Relaxed surfaces of BiTi11N11 (P4/nmm)

Miller indices refer to the conventional cell with roughly a = 4.2 Å, c = 28.0 Å. A slab's termination, or an adsorbate's site, needn't be the most stable one. Unless it was free, the lattice is the bulk crystal's, which may come from another functional.

A (001) slab (2 Bi, 22 N and 22 Ti atoms), relaxed in r2SCAN with the first 32 atoms held:
46
Lattice="4.2144 0 0 0 4.2144 0 0 0 39.7553" pbc="T T F"
N 1.054 1.054 13.306
Ti 3.161 1.054 13.334
Ti 1.054 3.161 13.334
N 3.161 3.161 13.323
Ti 1.054 1.054 15.429
Ti 3.161 3.161 15.448
N 3.161 1.054 15.463
N 1.054 3.161 15.463
N 1.054 1.054 17.556
Ti 3.161 1.054 17.587
Ti 1.054 3.161 17.587
N 3.161 3.161 17.565
Ti 1.054 1.054 19.684
N 3.161 1.054 19.699
N 1.054 3.161 19.699
Ti 3.161 3.161 19.679
N 1.054 1.054 21.812
Ti 3.161 1.054 21.81
Ti 1.054 3.161 21.81
N 3.161 3.161 21.808
Ti 1.054 1.054 23.941
N 3.161 1.054 23.922
N 1.054 3.161 23.922
Ti 3.161 3.161 23.936
Ti 3.161 1.054 26.034
Ti 1.054 3.161 26.034
N 1.054 1.054 26.056
N 3.161 3.161 26.064
Ti 1.054 1.054 28.173
N 3.161 1.054 28.157
N 1.054 3.161 28.157
Ti 3.161 3.161 28.191
Bi 1.054 1.054 7.131
Bi 3.161 3.161 8.284
N 3.161 1.054 11.217
N 1.054 3.161 11.217
Ti 3.161 3.161 11.242
Ti 1.054 1.054 11.284
N 1.054 1.054 30.294
Ti 3.161 1.054 30.269
Ti 1.054 3.161 30.269
N 3.161 3.161 30.297
Ti 1.054 1.054 32.284
Ti 3.161 3.161 32.284
N 3.161 1.054 32.457
N 1.054 3.161 32.457
